Relaxed structures from a DFT study of these cases:
- P in place of one Mo atom 0.6 Å below the Si-terminated Mo3Si(110) surface
- P in place of one Mo atom 1.5 Å below the Si-terminated Mo3Si(110) surface
- P in place of one Mo atom 2.4 Å below the Si-terminated Mo3Si(110) surface
- P in place of one Mo atom 4.1 Å below the Si-terminated Mo3Si(110) surface

They can include metastable forms, forms that only their symmetry keeps from distorting, and reference structures, such as a clean host or a free molecule. Many lattices were held, and may come from another functional. Learned potentials proposed many of the starting structures, and made any amorphous part.

A slab (35 Mo, 1 P and 16 Si atoms), relaxed in rev-vdW-DF2 with the first 16 atoms held:
52
Lattice="8.4742 0 0 -2.8247 7.9895 0 0 0 23.9" pbc="T T F"
Si 0 0 5.5
Si 4.237 0 5.5
Si -1.412 3.995 5.5
Si 2.825 3.995 5.5
Mo 6.356 1.498 6.365
Mo 0.706 2.497 6.365
Mo 0.706 5.493 6.365
Mo 3.531 6.491 6.365
Mo 2.119 0 7.23
Mo 3.531 1.997 7.23
Mo 4.943 3.995 7.23
Mo -2.119 5.992 7.23
Mo 7.768 0.499 8.095
Mo -0.706 3.495 8.095
Mo 2.119 4.494 8.095
Mo 2.119 7.49 8.095
Si 1.415 2.006 8.93
Si 5.643 2 8.944
Si 0.005 5.99 8.923
Si 4.229 5.989 8.929
Mo 3.512 0.511 9.831
Mo 3.557 3.479 9.844
Mo 6.337 4.509 9.83
Mo -2.102 7.48 9.819
Mo 6.353 0.002 10.67
Mo 7.761 2.003 10.658
Mo 0.704 4.001 10.661
Mo 2.113 5.996 10.667
Mo 2.113 1.508 11.546
Mo 4.922 5.504 11.54
Mo -0.702 6.492 11.53
Mo 4.977 2.466 11.601
Si 0.009 0.024 12.344
Si 4.245 0.015 12.428
Si 2.818 3.997 12.407
Si 7.041 3.984 12.394
Mo 0.766 5.443 13.244
Mo 0.607 2.567 13.252
Mo 3.457 6.54 13.286
Mo 6.5 1.402 13.403
Mo 2.096 0.013 14.13
Mo 3.504 2.016 14.096
Mo 4.931 3.975 14.074
Mo 6.339 5.991 14.08
Mo -0.831 3.589 15.028
Mo 1.966 7.619 15.046
P 4.902 7.891 15.001
Mo 2.125 4.469 15.054
Si 1.337 2.102 15.617
Si 0.027 5.975 15.634
Si 5.593 2.052 15.702
Si 4.129 5.853 15.729

A slab (35 Mo, 1 P and 16 Si atoms), relaxed in rev-vdW-DF2 with the first 16 atoms held:
52
Lattice="8.4742 0 0 -2.8247 7.9895 0 0 0 23.9" pbc="T T F"
Si 0 0 5.5
Si 4.237 0 5.5
Si -1.412 3.995 5.5
Si 2.825 3.995 5.5
Mo 6.356 1.498 6.365
Mo 0.706 2.497 6.365
Mo 0.706 5.493 6.365
Mo 3.531 6.491 6.365
Mo 2.119 0 7.23
Mo 3.531 1.997 7.23
Mo 4.943 3.995 7.23
Mo -2.119 5.992 7.23
Mo 7.768 0.499 8.095
Mo -0.706 3.495 8.095
Mo 2.119 4.494 8.095
Mo 2.119 7.49 8.095
Si 1.409 2.007 8.926
Si 5.651 1.996 8.948
Si -0.001 5.993 8.923
Si 4.227 5.992 8.926
Mo 3.515 0.526 9.827
Mo 3.551 3.481 9.834
Mo 6.325 4.5 9.827
Mo -2.104 7.48 9.839
Mo -0.698 1.991 10.657
Mo 0.699 4.006 10.67
Mo 2.105 5.995 10.67
Mo 3.54 7.984 10.657
Mo 2.109 1.517 11.538
Mo 4.922 5.496 11.538
Mo -0.691 6.481 11.537
Mo 4.98 2.471 11.609
Si 4.24 0.029 12.394
Si 8.467 0.005 12.432
Si 2.807 4.007 12.419
Si 7.036 3.983 12.394
Mo 6.462 1.423 13.326
Mo 0.593 2.537 13.263
Mo 0.771 5.447 13.306
Mo 3.455 6.585 13.263
Mo 2.138 0.01 14.041
Mo 6.353 5.97 14.041
Mo 3.505 2.027 14.113
Mo 4.907 4.01 14.113
Mo -0.823 3.536 15.026
Mo 2.041 7.587 15.025
Mo 2.192 4.443 15.057
Si 1.272 1.993 15.606
Si 5.686 1.972 15.649
Si 4.195 6.126 15.606
Si 0.019 5.979 15.741
P -1.855 7.304 16.184

A slab (35 Mo, 1 P and 16 Si atoms), relaxed in rev-vdW-DF2 with the first 16 atoms held:
52
Lattice="8.4742 0 0 -2.8247 7.9895 0 0 0 23.9" pbc="T T F"
Si 0 0 5.5
Si 4.237 0 5.5
Si -1.412 3.995 5.5
Si 2.825 3.995 5.5
Mo 6.356 1.498 6.365
Mo 0.706 2.497 6.365
Mo 0.706 5.493 6.365
Mo 3.531 6.491 6.365
Mo 2.119 0 7.23
Mo 3.531 1.997 7.23
Mo 4.943 3.995 7.23
Mo -2.119 5.992 7.23
Mo 7.768 0.499 8.095
Mo -0.706 3.495 8.095
Mo 2.119 4.494 8.095
Mo 2.119 7.49 8.095
Si 1.41 2.003 8.934
Si 5.653 1.999 8.935
Si 0.002 5.987 8.934
Si 4.233 5.99 8.935
Mo 3.512 0.508 9.83
Mo 3.549 3.483 9.828
Mo 6.338 4.506 9.828
Mo -2.1 7.482 9.83
Mo 6.355 0 10.661
Mo -0.702 1.992 10.676
Mo 0.706 3.995 10.685
Mo 2.114 5.997 10.676
Mo 4.952 2.481 11.543
Mo 4.934 5.508 11.543
Mo 2.134 1.507 11.551
Mo -0.722 6.483 11.551
Si 4.216 0.027 12.445
Si 2.89 4.015 12.441
Si 6.997 3.974 12.441
Si -2.804 7.962 12.444
Mo 6.462 1.426 13.259
Mo 0.649 2.567 13.255
Mo 0.764 5.422 13.254
Mo 3.424 6.563 13.259
Mo 2.118 0 14.087
Mo 3.644 2.158 14.096
Mo 6.243 5.831 14.096
Mo 7.886 0.454 15.055
Mo -0.738 3.515 15.071
P 4.943 3.994 15.1
Mo 2.149 4.474 15.071
Mo 2.002 7.537 15.055
Si 1.426 2.017 15.606
Si -0.013 5.972 15.605
Si 5.762 1.849 15.683
Si 4.125 6.14 15.683

A slab (35 Mo, 1 P and 16 Si atoms), relaxed in rev-vdW-DF2 with the first 16 atoms held:
52
Lattice="8.4742 0 0 -2.8247 7.9895 0 0 0 23.9" pbc="T T F"
Si 0 0 5.5
Si 4.237 0 5.5
Si -1.412 3.995 5.5
Si 2.825 3.995 5.5
Mo 6.356 1.498 6.365
Mo 0.706 2.497 6.365
Mo 0.706 5.493 6.365
Mo 3.531 6.491 6.365
Mo 2.119 0 7.23
Mo 3.531 1.997 7.23
Mo 4.943 3.995 7.23
Mo -2.119 5.992 7.23
Mo 7.768 0.499 8.095
Mo -0.706 3.495 8.095
Mo 2.119 4.494 8.095
Mo 2.119 7.49 8.095
Si 1.412 1.999 8.931
Si 5.649 2.001 8.94
Si 0.003 5.987 8.931
Si 4.231 5.995 8.931
Mo 3.514 0.51 9.833
Mo 3.548 3.485 9.832
Mo 6.336 4.509 9.824
Mo -2.098 7.482 9.829
Mo 6.351 0.003 10.666
Mo 7.766 1.991 10.672
Mo 0.718 3.987 10.674
Mo 2.109 5.996 10.676
Mo 4.921 5.51 11.529
Mo 2.127 1.502 11.553
Mo 4.948 2.494 11.556
Mo -0.717 6.489 11.551
Si 7.042 3.996 12.383
Si 5.656 7.953 12.436
Si 4.225 0.034 12.453
Si 2.883 4.004 12.462
Mo 0.761 5.404 13.249
Mo 3.425 6.557 13.249
Mo 6.459 1.45 13.307
Mo 0.639 2.54 13.266
Mo 3.579 2.089 14.116
Mo 6.24 5.804 14.116
Mo -0.716 7.944 14.084
P 5.366 3.608 14.566
Mo 7.905 0.37 15.049
Mo 2.128 4.459 15.055
Mo 1.995 7.473 15.065
Mo -0.684 3.43 15.152
Si 1.441 1.969 15.623
Si -0.032 5.919 15.614
Si 4.129 6.004 15.624
Si 5.791 1.712 15.823

A slab (35 Mo, 1 P and 16 Si atoms), relaxed in rev-vdW-DF2 with the first 16 atoms held:
52
Lattice="8.4742 0 0 -2.8247 7.9895 0 0 0 23.9" pbc="T T F"
Si 0 0 5.5
Si 4.237 0 5.5
Si -1.412 3.995 5.5
Si 2.825 3.995 5.5
Mo 6.356 1.498 6.365
Mo 0.706 2.497 6.365
Mo 0.706 5.493 6.365
Mo 3.531 6.491 6.365
Mo 2.119 0 7.23
Mo 3.531 1.997 7.23
Mo 4.943 3.995 7.23
Mo -2.119 5.992 7.23
Mo 7.768 0.499 8.095
Mo -0.706 3.495 8.095
Mo 2.119 4.494 8.095
Mo 2.119 7.49 8.095
Si 1.415 2.012 8.933
Si 0.004 5.989 8.92
Si 4.224 5.985 8.933
Si 5.642 2.003 8.961
Mo 3.515 0.521 9.834
Mo 6.33 4.502 9.834
Mo -2.097 7.474 9.798
Mo 3.558 3.476 9.856
Mo -0.697 2.005 10.656
Mo 0.696 4.01 10.662
Mo 2.101 5.996 10.662
Mo 3.527 7.979 10.656
Mo 2.093 1.531 11.55
Mo 4.903 5.506 11.55
Mo -0.692 6.482 11.527
Mo 5.005 2.453 11.673
Si -2.727 7.92 12.339
Si 4.152 0.032 12.426
Si 2.798 4.013 12.385
Si 7.002 4.064 12.426
P 6.675 1.272 12.917
Mo 0.561 2.607 13.248
Mo 3.379 6.592 13.248
Mo 0.754 5.459 13.279
Mo 2.063 0.042 14.111
Mo 3.392 2.08 14.112
Mo 4.819 4.098 14.112
Mo 6.297 6.03 14.111
Mo 7.729 0.527 14.875
Mo -0.814 3.647 15.044
Mo 1.94 7.542 15.044
Mo 2.15 4.473 15.109
Si 5.702 1.961 15.266
Si 1.222 2.076 15.635
Si 4.1 6.146 15.636
Si 0.007 5.988 15.652

A slab (35 Mo, 1 P and 16 Si atoms), relaxed in rev-vdW-DF2 with the first 16 atoms held:
52
Lattice="8.4742 0 0 -2.8247 7.9895 0 0 0 23.9" pbc="T T F"
Si 0 0 5.5
Si 4.237 0 5.5
Si -1.412 3.995 5.5
Si 2.825 3.995 5.5
Mo 6.356 1.498 6.365
Mo 0.706 2.497 6.365
Mo 0.706 5.493 6.365
Mo 3.531 6.491 6.365
Mo 2.119 0 7.23
Mo 3.531 1.997 7.23
Mo 4.943 3.995 7.23
Mo -2.119 5.992 7.23
Mo 7.768 0.499 8.095
Mo -0.706 3.495 8.095
Mo 2.119 4.494 8.095
Mo 2.119 7.49 8.095
Si 1.425 2.033 8.933
Si -0.002 5.994 8.914
Si 4.208 5.968 8.933
Si 5.641 2.003 8.962
Mo 3.481 0.509 9.808
Mo 6.33 4.537 9.808
Mo -2.12 7.491 9.809
Mo 3.621 3.431 9.907
Mo -0.702 1.999 10.643
Mo 3.531 7.986 10.643
Mo 0.667 4.024 10.652
Mo 2.078 6.02 10.652
Mo 2.081 1.533 11.544
Mo 4.898 5.517 11.545
Mo -0.757 6.528 11.53
P 4.602 2.749 11.909
Si 4.184 0.026 12.373
Si 8.392 0.058 12.411
Si 7.023 4.038 12.374
Si 2.656 4.113 12.453
Mo 6.276 1.554 13.089
Mo 0.547 2.596 13.24
Mo 3.385 6.61 13.24
Mo 0.688 5.507 13.285
Mo 2.023 0.057 14.092
Mo 3.406 2.059 14.105
Mo 4.844 4.094 14.107
Mo 6.271 6.064 14.092
Mo 7.748 0.516 15.022
Mo -0.858 3.614 15.033
Mo 1.958 7.597 15.033
Mo 2.088 4.518 15.094
Si 5.652 1.997 15.511
Si 1.242 2.098 15.627
Si 4.087 6.123 15.628
Si -0.034 6.018 15.656

A slab (35 Mo, 1 P and 16 Si atoms), relaxed in rev-vdW-DF2 with the first 16 atoms held:
52
Lattice="8.4742 0 0 -2.8247 7.9895 0 0 0 23.9" pbc="T T F"
Si 0 0 5.5
Si 4.237 0 5.5
Si -1.412 3.995 5.5
Si 2.825 3.995 5.5
Mo 6.356 1.498 6.365
Mo 0.706 2.497 6.365
Mo 0.706 5.493 6.365
Mo 3.531 6.491 6.365
Mo 2.119 0 7.23
Mo 3.531 1.997 7.23
Mo 4.943 3.995 7.23
Mo -2.119 5.992 7.23
Mo 7.768 0.499 8.095
Mo -0.706 3.495 8.095
Mo 2.119 4.494 8.095
Mo 2.119 7.49 8.095
Si 1.417 2.031 8.936
Si 5.628 1.985 8.909
Si 0.006 5.995 8.92
Si 4.213 5.966 8.934
Mo 3.474 0.521 9.808
Mo 6.349 4.544 9.825
Mo -2.117 7.494 9.818
Mo 3.61 3.437 9.933
Mo 3.519 7.988 10.637
Mo 7.731 2.028 10.653
Mo 0.683 4.018 10.656
Mo 2.095 6.015 10.661
Mo 2.057 1.528 11.527
Mo -0.722 6.559 11.539
P 5.232 2.994 11.576
Mo 4.914 5.565 11.555
Si 4.204 0.122 12.365
Si 8.402 0.072 12.412
Si 2.76 4.006 12.412
Si -1.311 4.163 12.459
Mo 6.28 1.52 13.13
Mo 3.399 6.613 13.246
Mo 0.571 2.603 13.258
Mo 0.792 5.536 13.272
Mo 2.063 0.06 14.089
Mo 3.423 2.065 14.138
Mo 4.866 4.082 14.061
Mo 6.303 6.073 14.112
Mo 7.761 0.536 15.023
Mo -0.822 3.615 15.045
Mo 2.131 4.518 15.087
Mo 1.997 7.617 15.055
Si 5.664 2.032 15.532
Si 1.281 2.093 15.641
Si 0.014 6.023 15.642
Si 4.117 6.117 15.623
